Relaxed structures from a DFT study of one Ir atom on free-standing pristine monolayer 1H-WSe2, at 4% biaxial tension

They can include metastable forms and reference structures, such as a clean host or a free molecule. Learned potentials proposed many of the starting structures, and made any amorphous part.

A slab (1 Ir, 54 Se and 27 W atoms, net moment 3 μB), relaxed in r2SCAN+rVV10:
82
Lattice="15.4402 8.9144 0 -15.4402 8.9144 0 0 0 17" pbc="T T F"
Se 3.432 3.962 6.346
Se 6.863 3.963 6.341
Se -8.576 6.929 6.339
Se -5.144 6.93 6.342
Se 1.711 6.938 6.34
Se 5.141 6.935 6.337
Se -10.293 9.907 6.346
Se -6.864 9.9 6.338
Se 3.428 9.91 6.342
Se 6.862 9.911 6.349
Se 1.724 0.997 6.365
Se -3.429 3.944 6.367
Se 0.001 3.952 6.363
Se -12.015 6.939 6.361
Se -1.716 6.923 6.352
Se 8.571 6.935 6.351
Se 12.009 6.935 6.405
Se -3.426 9.904 6.35
Se -0.007 9.908 6.353
Se 10.297 9.906 6.374
Se -5.149 12.871 6.352
Se -1.714 12.882 6.375
Se 1.702 12.887 6.366
Se 5.138 12.881 6.351
Se 8.577 12.87 6.352
Se -0.027 15.872 6.445
Se 13.731 9.863 6.452
W 0.051 1.991 8.008
W 3.441 1.987 7.981
W -1.715 4.949 7.983
W 8.569 4.948 7.97
W -8.58 4.953 7.968
W -5.152 4.957 7.971
W 1.723 4.965 7.968
W 5.147 4.956 7.962
W -10.279 7.925 7.967
W -6.862 7.92 7.96
W -3.433 7.92 7.968
W -0.001 7.923 7.968
W 3.427 7.926 7.96
W 6.847 7.925 7.964
W 10.256 7.93 7.996
W -13.689 7.963 8.005
W -8.575 10.895 7.962
W -5.154 10.883 7.965
W -1.719 10.893 7.985
W 1.716 10.889 7.97
W 5.142 10.897 7.967
W 8.572 10.894 7.984
W 11.981 10.896 8.014
W -3.448 13.836 7.998
W -0.01 13.846 8.014
W 3.43 13.869 7.981
W -1.76 16.803 8.054
Se 1.751 1.011 9.632
Se -6.869 3.968 9.594
Se -3.449 3.987 9.606
Se 0.025 3.994 9.605
Se 3.441 3.976 9.59
Se 6.856 3.959 9.586
Se -11.968 6.939 9.604
Se -8.569 6.933 9.587
Se -5.151 6.938 9.588
Se -1.716 6.936 9.593
Se 1.719 6.942 9.588
Se 5.136 6.934 9.584
Se 8.535 6.927 9.598
Se -10.277 9.907 9.59
Se -6.867 9.896 9.584
Se -3.439 9.895 9.593
Se 0.002 9.897 9.594
Se 3.432 9.9 9.588
Se 6.848 9.903 9.592
Se 10.27 9.903 9.625
Se -5.175 12.844 9.598
Se 1.729 12.85 9.605
Se -1.728 12.861 9.624
Se 5.149 12.875 9.592
Se 11.837 6.839 9.696
Se 0.197 15.771 9.746
Se -1.688 1.203 9.753
Ir 13.733 7.93 10.663

A slab (1 Ir, 54 Se and 27 W atoms, net moment 1 μB), relaxed in r2SCAN+rVV10:
82
Lattice="15.4402 8.9144 0 -15.4402 8.9144 0 0 0 17" pbc="T T F"
Se -1.729 0.998 6.006
Se 1.726 0.997 6.006
Se -6.866 3.964 6.022
Se -3.44 3.966 6.016
Se -0.001 3.976 6.006
Se 3.437 3.965 6.015
Se 6.864 3.963 6.021
Se -11.998 6.926 6.006
Se -8.578 6.935 6.021
Se -5.15 6.935 6.021
Se -1.718 6.933 6.021
Se 1.716 6.933 6.021
Se 5.147 6.935 6.021
Se 8.576 6.935 6.021
Se 11.996 6.927 6.006
Se -10.287 9.909 6.015
Se -6.861 9.906 6.021
Se -3.433 9.903 6.021
Se -0.001 9.902 6.021
Se 3.431 9.902 6.021
Se 6.859 9.905 6.021
Se 10.285 9.909 6.016
Se -5.147 12.875 6.021
Se -1.716 12.868 6.016
Se 1.714 12.868 6.016
Se 5.145 12.875 6.021
Se -0.001 15.833 6.006
W -3.445 1.988 7.631
W -0.001 1.989 7.613
W 3.443 1.988 7.63
W -1.718 4.949 7.639
W 1.715 4.949 7.638
W -8.581 4.954 7.642
W -5.151 4.956 7.642
W 5.148 4.955 7.641
W 8.579 4.953 7.642
W -13.719 7.92 7.614
W -10.297 7.926 7.638
W -6.864 7.925 7.643
W -3.434 7.923 7.643
W -0.001 7.922 7.642
W 3.431 7.922 7.643
W 6.861 7.925 7.643
W 10.295 7.927 7.638
W 13.717 7.92 7.614
W -8.576 10.896 7.642
W -5.146 10.895 7.643
W -1.718 10.891 7.642
W 1.715 10.891 7.642
W 5.144 10.894 7.643
W 8.573 10.896 7.642
W -3.429 13.868 7.639
W -0.001 13.852 7.631
W 3.427 13.867 7.639
Se -1.657 0.957 9.264
Se 1.656 0.957 9.263
Se -6.866 3.963 9.263
Se -3.434 3.961 9.261
Se -0.001 3.954 9.257
Se 3.431 3.96 9.26
Se 6.864 3.963 9.263
Se -12.017 6.937 9.257
Se -8.583 6.936 9.262
Se -5.149 6.934 9.265
Se -1.717 6.929 9.262
Se 1.715 6.928 9.262
Se 5.147 6.934 9.265
Se 8.581 6.936 9.261
Se 12.015 6.938 9.257
Se -10.295 9.907 9.261
Se -6.862 9.906 9.265
Se -3.432 9.904 9.265
Se -0.001 9.902 9.264
Se 3.43 9.903 9.265
Se 6.86 9.905 9.265
Se 10.293 9.907 9.261
Se -5.144 12.879 9.262
Se -1.715 12.876 9.261
Se 1.713 12.875 9.261
Se 5.141 12.878 9.262
Se -0.001 15.916 9.264
Ir 0 0.001 10.994

A slab (1 Ir, 54 Se and 27 W atoms, net moment 3 μB), relaxed in r2SCAN+rVV10:
82
Lattice="15.4402 8.9144 0 -15.4402 8.9144 0 0 0 17" pbc="T T F"
Se -3.451 3.956 6.349
Se 8.559 6.921 6.345
Se 11.989 6.922 6.34
Se -3.451 9.888 6.339
Se -0.019 9.889 6.341
Se 3.41 9.883 6.35
Se 6.838 9.898 6.339
Se 10.267 9.895 6.337
Se -5.168 12.866 6.345
Se -1.739 12.859 6.336
Se 1.7 12.862 6.348
Se 8.555 12.87 6.341
Se -0.023 15.829 6.35
Se 1.695 0.979 6.404
Se -0.016 3.95 6.374
Se 3.417 3.916 6.443
Se 6.85 3.954 6.364
Se -8.614 6.933 6.366
Se -5.177 6.927 6.351
Se -1.738 6.915 6.352
Se 1.696 6.906 6.365
Se 5.128 6.914 6.36
Se -6.892 9.899 6.362
Se 13.697 9.894 6.35
Se 5.119 12.867 6.351
Se 3.413 15.839 6.372
Se -10.348 9.92 6.452
W -0.057 1.971 7.996
W -5.172 4.942 7.967
W -1.741 4.939 7.984
W 1.671 4.943 8.012
W 8.566 4.947 7.979
W 5.177 4.952 8.004
W -10.328 7.888 8.013
W -6.886 7.915 7.982
W -3.454 7.912 7.968
W -0.026 7.917 7.97
W 3.411 7.91 7.98
W 6.849 7.925 7.966
W 10.273 7.915 7.961
W 13.695 7.907 7.969
W -8.566 10.924 8.007
W -5.154 10.884 7.967
W -1.737 10.88 7.96
W 1.693 10.879 7.967
W 5.125 10.882 7.967
W 8.554 10.886 7.96
W 11.973 10.884 7.964
W -0.028 13.842 7.964
W 6.843 13.849 7.97
W -3.449 13.855 7.961
W 3.406 13.851 7.983
W 1.681 16.791 7.994
W 3.356 1.95 8.054
Se -3.465 3.948 9.592
Se -0.041 3.948 9.623
Se 6.876 3.972 9.631
Se -8.587 6.894 9.606
Se -5.166 6.92 9.592
Se -1.743 6.927 9.594
Se 1.678 6.947 9.604
Se 8.566 6.935 9.589
Se 11.982 6.918 9.585
Se 5.151 6.954 9.602
Se -6.844 9.899 9.604
Se -3.444 9.892 9.587
Se -0.025 9.897 9.587
Se 3.41 9.896 9.592
Se 6.845 9.902 9.587
Se 10.262 9.894 9.583
Se 13.662 9.885 9.597
Se -5.152 12.866 9.589
Se -1.741 12.856 9.583
Se 1.686 12.854 9.591
Se 5.128 12.856 9.593
Se 8.558 12.859 9.588
Se -0.048 15.803 9.596
Se 3.397 15.817 9.625
Se 3.442 4.159 9.745
Se -13.913 9.792 9.693
Se -10.119 9.811 9.753
Ir 3.418 1.974 10.664

A slab (1 Ir, 54 Se and 27 W atoms, net moment 3 μB), relaxed in r2SCAN+rVV10:
82
Lattice="15.4402 8.9144 0 -15.4402 8.9144 0 0 0 17" pbc="T T F"
Se 11.819 6.824 6.596
Se -6.86 3.959 6.748
Se 5.126 6.909 6.738
Se 8.522 6.919 6.731
Se -5.151 6.952 6.732
Se -6.894 9.9 6.738
Se -3.439 9.911 6.735
Se -0.002 9.909 6.748
Se 3.445 9.893 6.732
Se 6.863 9.896 6.735
Se -5.188 12.836 6.731
Se 3.401 3.926 6.812
Se 6.823 3.94 6.752
Se -3.427 3.991 6.804
Se -0.003 3.98 6.831
Se -8.58 6.932 6.763
Se -1.716 6.948 6.76
Se 1.712 6.933 6.763
Se -10.341 9.898 6.812
Se 10.306 9.932 6.781
Se -1.686 12.874 6.782
Se 1.742 12.866 6.805
Se 5.159 12.87 6.76
Se 3.445 15.837 6.831
Se 1.639 0.947 7.04
Se -1.736 1.05 6.967
Se 0.041 15.801 6.968
W 13.469 7.777 8.299
W 10.239 7.899 8.348
W -3.48 13.833 8.348
W 8.543 4.933 8.354
W -5.171 4.998 8.373
W -1.707 5.018 8.427
W 1.716 4.992 8.425
W 5.133 4.951 8.388
W -10.26 7.906 8.425
W -6.857 7.932 8.364
W -3.442 7.945 8.363
W -0.003 7.945 8.377
W 3.441 7.926 8.364
W 6.831 7.914 8.357
W -8.586 10.885 8.388
W -5.171 10.874 8.357
W -1.73 10.887 8.373
W 1.742 10.853 8.373
W 5.159 10.876 8.363
W 8.563 10.888 8.373
W 3.492 13.842 8.427
W 6.879 13.855 8.376
W 3.447 1.991 8.485
W -3.498 2.07 8.481
W 0.043 13.765 8.481
W -0.027 2.199 8.647
W 1.89 16.706 8.647
Ir 14.924 8.616 9.803
Se 6.856 3.959 9.999
Se -3.494 4.104 10.038
Se -8.519 6.916 10.007
Se 5.14 6.936 9.995
Se 8.531 6.916 9.973
Se 11.872 6.855 9.98
Se -5.155 6.97 9.992
Se -1.731 7.009 10.012
Se 1.729 6.994 10.007
Se -6.864 9.899 9.995
Se -3.453 9.91 9.988
Se -0.004 9.909 9.996
Se 3.459 9.881 9.992
Se 6.855 9.885 9.988
Se 10.235 9.881 10.012
Se -5.186 12.846 9.973
Se -1.766 12.838 10.012
Se 1.807 12.751 10.038
Se 5.204 12.826 10.012
Se 8.579 12.872 9.995
Se 3.449 4.008 10.054
Se 0.025 4.199 10.144
Se -11.792 6.837 10.144
Se -10.246 9.898 10.054
Se 1.811 1.046 10.206
Se -1.84 1.589 10.404
Se 0.457 15.441 10.404

A slab (1 Ir, 54 Se and 27 W atoms, net moment 3 μB), relaxed in r2SCAN+rVV10:
82
Lattice="15.4402 8.9144 0 -15.4402 8.9144 0 0 0 17" pbc="T T F"
Se -1.666 1.208 6.843
Se -3.393 4.132 6.803
Se 0.05 4.08 6.847
Se 8.321 6.782 6.785
Se -11.809 6.854 6.829
Se 3.418 3.959 6.877
Se 11.723 6.809 6.851
Se -8.485 6.878 6.868
Se 5.073 6.91 6.874
Se -5.11 6.958 6.876
Se -1.682 7.007 6.877
Se 1.714 6.987 6.866
Se -10.267 9.846 6.877
Se 10.388 9.798 6.938
Se -13.641 9.907 6.905
Se -6.867 9.862 6.866
Se -3.42 9.933 6.878
Se 3.463 9.907 6.871
Se 6.896 9.867 6.877
Se 0.016 9.96 6.88
Se -8.66 12.79 6.871
Se -5.255 12.798 6.867
Se 5.239 12.826 6.878
Se 8.649 12.821 6.88
Se -1.712 12.933 6.902
Se 1.816 12.855 6.871
Se 0.241 15.798 6.902
W 0.078 2.173 8.5
W -3.386 2.307 8.5
W -8.488 4.907 8.5
W 5.105 4.925 8.5
W 8.447 4.877 8.5
W -5.099 4.977 8.5
W -1.68 5.03 8.5
W 1.727 5.019 8.5
W 9.893 7.627 8.5
W -13.415 7.821 8.5
W -10.185 7.851 8.5
W -6.824 7.906 8.5
W 3.41 7.941 8.5
W 6.784 7.872 8.5
W -3.405 7.963 8.5
W 0.025 7.985 8.5
W 12.302 8.619 8.5
W -8.584 10.829 8.5
W 8.62 10.837 8.5
W -11.958 10.888 8.5
W -5.183 10.853 8.5
W -1.711 10.938 8.5
W 1.768 10.903 8.5
W 5.196 10.856 8.5
W -3.57 13.765 8.5
W 0.114 13.81 8.5
W 3.551 13.837 8.5
Ir -0.682 17.37 8.5
Se 3.418 3.958 10.123
Se 11.723 6.809 10.149
Se -8.485 6.878 10.132
Se 5.072 6.91 10.126
Se -5.11 6.958 10.124
Se -1.682 7.007 10.123
Se 1.714 6.987 10.134
Se -10.267 9.846 10.123
Se 10.388 9.798 10.062
Se -13.64 9.907 10.095
Se -6.867 9.862 10.134
Se -3.42 9.933 10.122
Se 3.463 9.907 10.129
Se 6.896 9.867 10.123
Se 0.016 9.96 10.12
Se -8.66 12.79 10.129
Se -5.255 12.798 10.133
Se 5.239 12.826 10.122
Se 8.649 12.821 10.12
Se -1.712 12.933 10.098
Se 1.816 12.855 10.129
Se 0.241 15.798 10.098
Se -1.666 1.208 10.157
Se -3.393 4.132 10.197
Se 0.05 4.08 10.153
Se 8.321 6.782 10.215
Se -11.809 6.854 10.17

A slab (1 Ir, 54 Se and 27 W atoms, net moment 3 μB), relaxed in r2SCAN+rVV10:
82
Lattice="15.4402 8.9144 0 -15.4402 8.9144 0 0 0 17" pbc="T T F"
Se -0.558 15.479 6.573
Se 1.91 1.26 6.823
Se 13.614 9.926 6.836
Se 0.018 4.105 6.938
Se 11.68 6.809 6.868
Se -6.846 3.96 7.031
Se -3.432 3.982 6.997
Se 3.483 4.027 7.047
Se -11.771 6.934 6.989
Se -5.117 6.925 7.045
Se 8.467 6.913 7.033
Se -1.711 6.959 7.029
Se 1.727 6.973 7.029
Se 5.124 6.959 7.043
Se -3.462 9.863 7.035
Se -0.001 9.91 7.023
Se 3.438 9.921 7.019
Se 6.846 9.903 7.024
Se 10.229 9.894 6.992
Se -1.863 12.742 6.958
Se -5.245 12.805 7.028
Se 1.747 12.891 6.967
Se 5.191 12.875 7.041
Se 6.846 3.957 7.059
Se -8.478 6.926 7.056
Se -10.192 9.901 7.073
Se -6.848 9.879 7.064
Ir 0.253 17.489 7.678
W 13.37 7.734 8.412
W 0.043 2.162 8.507
W -0.098 13.77 8.469
W -1.696 4.962 8.625
W 1.715 4.993 8.643
W 0.008 7.942 8.65
W 10.201 7.895 8.62
W -1.755 10.858 8.641
W 1.727 10.931 8.621
W 8.562 10.887 8.642
W 11.975 10.889 8.576
W -3.539 13.833 8.598
W 3.478 13.912 8.631
W 3.534 2.04 8.661
W -8.527 4.95 8.67
W -5.121 4.941 8.651
W 8.535 4.942 8.672
W 5.159 4.997 8.681
W -10.152 7.905 8.709
W -6.8 7.907 8.693
W -3.419 7.914 8.671
W 6.817 7.943 8.669
W -13.188 8.003 8.703
W 3.422 7.957 8.662
W -8.532 10.9 8.699
W -5.154 10.859 8.679
W 5.153 10.89 8.65
Se 0.003 15.895 9.84
Se 13.72 9.835 10.051
Se 1.786 1.126 10.22
Se -3.401 3.917 10.237
Se 11.892 6.878 10.246
Se 10.298 9.899 10.231
Se -1.753 12.884 10.196
Se 1.662 12.948 10.184
Se 0.005 3.989 10.265
Se 3.447 4.01 10.284
Se 6.855 3.978 10.315
Se -8.467 6.9 10.33
Se -5.094 6.897 10.303
Se -1.693 6.926 10.271
Se 8.525 6.938 10.284
Se 1.712 6.96 10.279
Se 5.12 6.972 10.304
Se -10.229 9.923 10.315
Se -6.83 9.887 10.323
Se -3.424 9.886 10.3
Se 0.012 9.935 10.255
Se 3.415 9.947 10.271
Se 6.857 9.92 10.286
Se -5.179 12.854 10.279
Se 5.159 12.868 10.258
Se 8.612 12.852 10.28
Se -11.79 6.848 10.427

A slab (54 Se and 27 W atoms), relaxed in r2SCAN+rVV10:
81
Lattice="15.4402 8.9144 0 -15.4402 8.9144 0 0 0 17" pbc="T T F"
Se -3.407 4.168 6.797
Se 8.409 6.809 6.797
Se -1.691 1.176 6.866
Se 3.409 3.937 6.878
Se 0.02 4.069 6.86
Se -8.534 6.891 6.872
Se 5.114 6.901 6.878
Se -5.134 6.977 6.878
Se -1.686 7.021 6.876
Se 1.729 6.968 6.871
Se 10.462 9.806 6.941
Se -13.746 9.857 6.904
Se -10.312 9.859 6.876
Se -6.885 9.876 6.871
Se -3.421 9.936 6.878
Se 0.029 9.944 6.876
Se 3.489 9.889 6.872
Se 6.935 9.871 6.883
Se -8.64 12.806 6.875
Se -5.23 12.806 6.861
Se 1.815 12.824 6.867
Se 5.224 12.832 6.879
Se 8.644 12.829 6.883
Se -1.685 12.919 6.904
Se -3.583 15.734 6.865
Se 0.167 15.752 6.87
Se 3.528 15.788 6.866
W 0.043 2.133 8.5
W -3.339 2.353 8.5
W -8.508 4.914 8.5
W 5.112 4.915 8.5
W -5.114 4.998 8.5
W 1.726 4.996 8.5
W -1.704 5.052 8.5
W 10.016 7.657 8.5
W -10.239 7.878 8.5
W -6.857 7.917 8.5
W 3.439 7.923 8.5
W 6.838 7.872 8.5
W -3.415 7.972 8.5
W 0.033 7.977 8.5
W 12.408 8.683 8.5
W -8.607 10.84 8.5
W 8.669 10.842 8.5
W -12.022 10.864 8.5
W -5.179 10.864 8.5
W -1.696 10.922 8.5
W 1.782 10.872 8.5
W 5.214 10.854 8.5
W -6.945 13.806 8.5
W -3.541 13.755 8.5
W 0.135 13.827 8.5
W 3.512 13.82 8.5
W 1.819 16.74 8.5
Se -1.691 1.176 10.134
Se 3.409 3.937 10.122
Se 0.02 4.069 10.14
Se -8.534 6.891 10.127
Se 5.114 6.901 10.122
Se -5.135 6.977 10.122
Se -1.686 7.021 10.124
Se 1.729 6.968 10.129
Se 10.462 9.806 10.059
Se -13.746 9.857 10.095
Se -10.312 9.859 10.124
Se -6.885 9.875 10.129
Se -3.421 9.936 10.122
Se 0.029 9.944 10.124
Se 3.489 9.889 10.128
Se 6.935 9.871 10.117
Se -8.64 12.806 10.125
Se -5.23 12.806 10.139
Se 1.815 12.824 10.133
Se 5.223 12.832 10.121
Se 8.644 12.829 10.117
Se -1.685 12.919 10.096
Se -3.584 15.734 10.135
Se 0.168 15.752 10.13
Se 3.528 15.788 10.134
Se -3.407 4.168 10.203
Se 8.409 6.809 10.203
